Relaxed point defects in Hg3CdTe4 (P-43m)

Each is one defect in a periodic cell, named by the atoms that it adds and removes. Nearby atoms may have rearranged, and its site needn't be the most stable one. Unless it was free, the lattice is the bulk crystal's, which may come from another functional.

One interstitial Fe atom (Cd6FeHg18Te24, charge +4, atomic moments summing to 3.7 μB), loosely relaxed in r2SCAN+rVV10:
49
Lattice="6.5247 -6.5247 6.5247 6.5247 -6.5247 -6.5247 6.5247 13.0494 0" pbc="T T T"
Te 8.225 -4.934 -4.989
Te 8.147 1.582 -4.869
Te 11.383 4.879 -4.908
Te 11.439 -1.624 -4.825
Hg 12.985 3.286 -3.27
Hg 9.755 6.458 -3.263
Hg 9.777 -6.536 -3.157
Hg 9.845 0.067 -3.227
Hg 6.31 -2.996 -2.997
Te 11.472 8.059 -1.673
Te 11.41 -4.872 -1.648
Te 1.7 -1.589 -1.568
Te 8.232 -1.606 -1.615
Te 14.611 -1.622 -1.578
Te 17.828 1.613 -1.612
Te 11.457 1.652 -1.591
Te 14.648 4.883 -1.639
Te 4.766 1.576 -1.513
Te 8.174 4.924 -1.527
Hg 3.217 3.644 -0.054
Hg 9.792 9.538 -0.051
Cd 6.57 -6.547 0.027
Cd 12.976 -6.464 0.029
Hg 9.832 -3.267 -0.009
Hg 16.228 -3.251 0.021
Fe 3.236 -0.011 0.022
Cd 6.619 -0.009 0.011
Cd 19.456 0.006 -0.009
Hg 9.851 3.261 0.029
Hg 16.232 3.282 0
Cd 13.02 0.009 0.088
Cd 6.505 6.543 0.058
Te 11.412 -8.186 1.584
Te 8.159 -4.865 1.602
Te 4.808 -1.616 1.551
Te 8.169 1.658 1.618
Te 11.356 -1.628 1.684
Te 14.705 1.632 1.671
Te 11.403 4.971 1.657
Te 8.122 8.173 1.674
Hg 9.801 -6.526 3.131
Hg 13.326 -2.987 3.062
Hg 12.795 3.05 3.075
Hg 9.8 0.089 3.276
Hg 6.588 3.234 3.276
Hg 9.685 6.477 3.286
Hg 6.665 -3.532 3.49
Te 8.031 -1.516 4.818
Te 11.384 1.639 4.982

One interstitial Fe atom (Cd6FeHg18Te24, atomic moments summing to 2.1 μB), relaxed in r2SCAN+rVV10:
49
Lattice="6.5247 -6.5247 6.5247 6.5247 -6.5247 -6.5247 6.5247 13.0494 0" pbc="T T T"
Te 8.086 -4.937 -4.911
Te 11.496 4.83 -4.827
Hg 9.716 -6.66 -3.373
Hg 9.722 -0.074 -3.392
Hg 9.752 6.484 -3.37
Hg 6.484 -3.278 -3.259
Hg 13.067 3.201 -3.136
Hg 13.577 -2.624 -2.626
Te 11.418 -4.986 -1.827
Te 8.167 -1.695 -1.669
Te 11.336 1.543 -1.662
Te 4.864 1.566 -1.725
Te 8.134 4.881 -1.678
Te 11.382 8.084 -1.678
Te 1.632 -1.601 -1.613
Te 14.69 4.854 -1.588
Te 15.188 -1.133 -1.137
Cd 13.016 -6.561 -0.101
Hg 9.804 -3.427 -0.135
Cd 6.442 -0.137 -0.118
Hg 3.226 3.143 -0.06
Cd 6.439 6.451 -0.082
Hg 9.709 9.663 -0.064
Cd 19.513 -0.026 -0.013
Hg 9.617 3.111 -0.038
Hg 16.329 3.178 -0.003
Cd 12.975 6.454 -0.018
Hg 16.435 -3.426 0.117
Cd 12.956 0.11 0.124
Te 11.336 -1.682 1.546
Te 11.424 -8.18 1.581
Te 8.105 -4.937 1.56
Te 14.586 -4.913 1.589
Te 4.849 -1.756 1.555
Te 7.865 1.616 1.589
Te 4.872 4.782 1.582
Te 11.334 4.784 1.565
Te 8.03 8.103 1.59
Te 14.628 1.726 1.716
Fe 5.64 2.519 2.45
Hg 9.651 0.019 3.065
Hg 9.896 6.642 3.072
Hg 9.742 -6.567 3.155
Hg 6.598 -3.225 3.231
Hg 12.991 -3.219 3.227
Hg 12.984 3.351 3.356
Te 4.956 -4.858 4.843
Te 11.346 1.566 4.808
Te 8.2 -1.631 4.871

One interstitial Fe atom (Cd6FeHg18Te24, charge -2, atomic moments summing to 2.2 μB), loosely relaxed in r2SCAN+rVV10:
49
Lattice="6.5247 -6.5247 6.5247 6.5247 -6.5247 -6.5247 6.5247 13.0494 0" pbc="T T T"
Te 7.915 -4.973 -5.047
Te 11.301 4.929 -4.951
Hg 6.248 -3.562 -3.367
Hg 10.042 0.264 -3.405
Hg 12.881 -3.095 -3.282
Hg 12.884 3.26 -3.27
Hg 9.641 -6.402 -3.216
Hg 9.803 6.596 -3.218
Te 8.359 -1.844 -2.161
Te 4.923 1.594 -1.854
Te 14.641 -1.517 -1.736
Te 8.102 4.934 -1.661
Te 14.566 4.922 -1.666
Te 11.241 1.852 -1.469
Te 11.141 8.337 -1.444
Te 11.543 -5.013 -1.248
Cd 6.744 -0.196 -0.658
Cd 6.534 6.779 -0.191
Hg 16.182 -3.225 -0.056
Cd 12.98 0.097 -0.13
Cd 12.902 6.598 -0.132
Cd 13.318 -6.846 -0.037
Hg 9.62 -3.111 -0.037
Hg 16.24 3.293 -0.047
Hg 3.255 -2.65 0.394
Hg 9.278 3.229 0.363
Hg 4.332 2.2 0.977
Te 4.952 5.174 1.417
Te 8.042 -4.86 1.526
Te 11.38 -1.544 1.529
Te 11.316 4.938 1.525
Te 8.097 8.37 1.541
Te 11.391 -8.193 1.568
Te 14.638 -4.892 1.573
Te 14.637 1.628 1.589
Te 5.436 -1.399 1.667
Te 7.95 1.118 1.669
Fe 5.601 0.927 2.857
Hg 9.733 -6.472 3.076
Hg 13.016 -3.17 3.134
Hg 13.035 3.373 3.133
Hg 9.698 6.632 3.073
Hg 6.76 -3.19 3.476
Hg 9.731 -0.211 3.474
Te 11.326 1.781 4.737
Te 11.305 8.249 4.742
Te 8.121 -8.074 4.813
Te 8.576 -2.034 5.225
Cd 12.848 6.528 6.348

One interstitial Fe atom (Cd6FeHg18Te24, charge -4), relaxed in r2SCAN+rVV10:
49
Lattice="6.5247 -6.5247 6.5247 6.5247 -6.5247 -6.5247 6.5247 13.0494 0" pbc="T T T"
Te 7.812 -4.273 -6.024
Te 11.545 4.898 -4.79
Te 12.054 -1.269 -4.361
Hg 8.891 -6.623 -3.706
Hg 9.645 -0.052 -3.744
Hg 6.713 -3.89 -3.505
Hg 9.59 6.467 -3.413
Hg 13.135 3.216 -2.972
Hg 13.336 -3.685 -2.62
Te 8.467 -2.006 -1.994
Te 8.062 4.819 -1.668
Te 11.386 7.98 -1.711
Te 11.408 -5.328 -1.565
Te 11.319 1.544 -1.642
Te 14.893 -1.709 -1.471
Te 4.665 1.196 -1.481
Te 8.219 -8.152 -1.402
Cd 6.892 -0.326 -0.5
Hg 10.342 -9.83 -0.095
Hg 3.522 -3.142 -0.125
Cd 13.099 -0.007 -0.053
Cd 6.469 6.57 -0.139
Cd 13.431 -6.752 0.031
Hg 10.019 -3.545 0.043
Hg 9.933 3.368 -0.021
Cd 6.57 -6.423 0.144
Hg 16.567 -3.512 0.261
Fe 3.272 0.779 0.64
Te 4.877 -1.187 1.253
Te 7.985 1.691 1.402
Te 8.068 8.399 1.442
Te 14.725 1.739 1.477
Te 11.325 -1.511 1.577
Hg 4.449 2.726 1.577
Te 11.519 -8.122 1.745
Te 7.894 -4.476 1.685
Te 11.395 4.976 1.707
Te 14.476 -4.673 1.772
Hg 9.604 -6.335 2.818
Hg 9.149 -0.101 3.12
Hg 9.38 6.59 3.092
Hg 13.073 3.202 3.322
Hg 12.158 -3.051 3.777
Hg 5.988 -2.017 4.195
Te 11.329 7.985 4.554
Te 11.321 1.59 4.73
Te 8.211 -8.092 4.752
Te 9.187 -1.502 5.417
Cd 12.911 6.43 6.314

One interstitial Fe atom (Cd6FeHg18Te24, charge -3, atomic moments summing to 2.9 μB), relaxed in r2SCAN+rVV10:
49
Lattice="6.5247 -6.5247 6.5247 6.5247 -6.5247 -6.5247 6.5247 13.0494 0" pbc="T T T"
Te 7.923 -5.02 -5.028
Te 8.322 1.513 -4.903
Te 11.326 4.896 -4.896
Hg 6.051 -3.769 -3.49
Hg 12.957 2.971 -3.415
Hg 10.131 0.005 -3.129
Hg 9.882 6.547 -3.085
Hg 9.732 -6.185 -2.959
Te 8.28 -1.952 -2.134
Te 14.695 -1.522 -1.763
Te 4.895 1.453 -1.824
Te 7.866 4.968 -1.83
Te 14.507 4.979 -1.779
Te 11.294 1.872 -1.455
Te 10.995 8.477 -1.392
Te 11.747 -4.831 -1.148
Cd 6.682 -0.337 -0.514
Cd 6.369 -6.296 -0.26
Hg 16.228 -3.234 -0.06
Cd 13.002 0.049 -0.14
Hg 16.134 3.389 -0.125
Cd 6.526 6.902 -0.146
Cd 13.396 -6.864 0.002
Hg 9.545 -3.031 0.078
Hg 9.062 3.417 0.168
Hg 2.728 -1.523 0.884
Hg 4.419 2.026 1.056
Te 11.15 5.072 1.254
Te 4.951 5.158 1.374
Te 8.301 8.472 1.357
Te 11.378 -8.182 1.495
Te 8.122 -4.959 1.548
Te 14.707 1.555 1.516
Te 11.381 -1.541 1.58
Te 8.109 1.214 1.566
Te 5.621 -1.422 1.948
Hg 12.939 3.46 2.629
Hg 12.921 -3.476 2.942
Fe 5.799 0.923 3.015
Hg 9.67 6.708 3.033
Hg 6.469 3.491 3.094
Hg 9.646 -6.723 3.23
Hg 6.881 -3.382 3.589
Hg 9.748 -0.16 3.609
Te 11.376 1.871 4.643
Te 14.435 4.68 4.631
Te 11.306 8.206 4.8
Te 8.661 -2.074 5.283
Cd 12.887 6.389 6.291

One interstitial Fe atom (Cd6FeHg18Te24, charge -1, atomic moments summing to 2.8 μB), loosely relaxed in r2SCAN+rVV10:
49
Lattice="6.5247 -6.5247 6.5247 6.5247 -6.5247 -6.5247 6.5247 13.0494 0" pbc="T T T"
Te 8.086 -4.951 -4.934
Te 11.51 4.77 -4.797
Hg 9.711 -0.138 -3.457
Hg 9.766 6.466 -3.385
Hg 9.633 -6.685 -3.291
Hg 6.496 -3.315 -3.281
Hg 13.079 3.17 -3.124
Hg 13.782 -2.476 -2.4
Te 11.387 -5.015 -1.886
Te 8.145 -1.703 -1.686
Te 11.341 1.467 -1.704
Te 4.829 1.58 -1.693
Te 8.126 4.876 -1.681
Te 11.37 8.084 -1.673
Te 14.658 4.788 -1.512
Te 15.496 -0.824 -0.835
Hg 9.8 -3.463 -0.19
Cd 12.956 -6.556 -0.127
Cd 6.452 -0.116 -0.116
Hg 9.667 3.09 -0.108
Hg 3.12 3.222 -0.115
Cd 6.397 6.439 -0.083
Hg 9.693 9.685 -0.079
Hg 16.323 -3.396 0.03
Cd 19.431 0.001 0.01
Hg 16.364 3.112 0.029
Cd 12.954 6.455 0.001
Cd 12.973 0.041 0.075
Te 4.794 -1.699 1.531
Te 11.371 -1.748 1.513
Te 7.951 1.583 1.539
Te 4.843 4.726 1.528
Te 11.413 -8.186 1.599
Te 8.097 -4.926 1.554
Te 14.567 -4.938 1.564
Te 11.312 4.769 1.565
Te 8.028 8.088 1.567
Te 14.595 1.721 1.748
Fe 5.881 2.638 2.57
Hg 9.733 -0.009 3.014
Hg 9.769 6.528 3.099
Hg 9.734 -6.554 3.165
Hg 12.998 -3.269 3.247
Hg 6.54 -3.188 3.166
Hg 12.995 3.367 3.364
Te 4.967 -4.833 4.778
Te 8.142 -1.572 4.783
Te 11.331 1.58 4.804
Te 8.121 -8.082 4.933

One interstitial Fe atom (Cd6FeHg18Te24, charge +1, atomic moments summing to 2.9 μB), relaxed in r2SCAN+rVV10:
49
Lattice="6.5247 -6.5247 6.5247 6.5247 -6.5247 -6.5247 6.5247 13.0494 0" pbc="T T T"
Te 8.049 -4.918 -4.887
Te 11.347 -1.702 -4.878
Te 11.465 4.839 -4.827
Hg 9.679 -6.658 -3.402
Hg 6.44 -3.243 -3.252
Hg 9.656 -0.006 -3.291
Hg 9.758 6.505 -3.342
Hg 13.074 3.229 -3.147
Hg 13.532 -2.677 -2.787
Te 11.455 -4.931 -1.868
Te 4.862 1.566 -1.703
Te 8.115 4.876 -1.688
Te 11.381 8.099 -1.659
Te 8.174 -8.175 -1.582
Te 8.116 -1.669 -1.64
Te 1.624 -1.608 -1.609
Te 11.35 1.569 -1.644
Te 15.094 -1.235 -1.241
Hg 9.806 -3.395 -0.183
Cd 13.01 -6.561 -0.126
Cd 6.426 -0.096 -0.053
Hg 9.693 3.226 -0.07
Hg 9.705 9.677 -0.052
Cd 19.505 -0.037 -0.009
Hg 3.217 3.103 -0.032
Hg 16.334 3.185 -0.005
Cd 6.461 6.434 -0.049
Cd 12.981 6.47 -0.012
Hg 16.428 -3.421 0.126
Cd 12.955 0.085 0.118
Te 8.142 -4.923 1.534
Te 11.345 -1.707 1.543
Te 11.412 -8.15 1.569
Te 14.577 -4.925 1.575
Te 4.85 -1.749 1.583
Te 8.018 1.59 1.615
Te 11.363 4.802 1.602
Te 8.034 8.111 1.605
Te 14.637 1.7 1.688
Fe 5.598 2.397 2.238
Hg 9.909 6.673 3.083
Hg 9.72 -6.57 3.166
Hg 6.617 -3.252 3.208
Hg 12.991 -3.251 3.223
Hg 9.747 -0.068 3.18
Hg 13.017 3.309 3.349
Te 11.374 1.562 4.848
Te 4.962 -4.855 4.852
Te 8.196 -1.671 4.898

One interstitial Fe atom (Cd6FeHg18Te24, charge +3, atomic moments summing to 4.4 μB), relaxed in r2SCAN+rVV10:
49
Lattice="6.5247 -6.5247 6.5247 6.5247 -6.5247 -6.5247 6.5247 13.0494 0" pbc="T T T"
Te 8.228 -4.948 -4.972
Te 8.175 1.577 -4.883
Te 11.388 4.873 -4.901
Hg 9.861 0.034 -3.257
Hg 12.997 3.251 -3.292
Hg 9.753 6.44 -3.252
Hg 9.78 -6.53 -3.096
Hg 6.363 -3.07 -3.054
Te 11.451 8.062 -1.665
Te 11.462 -4.873 -1.648
Te 1.697 -1.557 -1.553
Te 8.244 -1.632 -1.638
Te 14.631 -1.63 -1.607
Te 4.818 1.554 -1.557
Te 11.464 1.619 -1.607
Te 17.848 1.628 -1.648
Te 14.628 4.866 -1.641
Te 8.165 4.882 -1.546
Cd 13.018 -6.491 0.022
Hg 9.852 -3.282 -0.018
Hg 16.247 -3.239 -0.001
Fe 3.259 -0.003 0.008
Cd 6.654 -0.019 0
Cd 19.435 0.019 -0.001
Hg 9.85 3.232 -0.001
Hg 16.243 3.27 -0.02
Hg 3.258 3.459 -0.033
Cd 6.521 6.524 0.013
Cd 13.074 6.494 0.021
Hg 9.79 9.581 -0.038
Cd 13.048 -0.005 0.054
Te 11.426 -8.198 1.575
Te 8.149 -4.861 1.581
Te 4.811 -1.58 1.551
Te 8.186 1.643 1.624
Te 4.921 4.896 1.649
Te 11.397 4.944 1.64
Te 8.127 8.148 1.648
Te 11.373 -1.621 1.658
Te 14.725 1.612 1.658
Hg 12.812 3.037 3.046
Hg 9.787 -6.535 3.096
Hg 13.284 -3.043 3.053
Hg 6.574 3.262 3.229
Hg 9.82 0.07 3.274
Hg 9.704 6.479 3.264
Hg 6.693 -3.465 3.48
Te 8.119 -1.543 4.867
Te 11.404 1.643 4.974
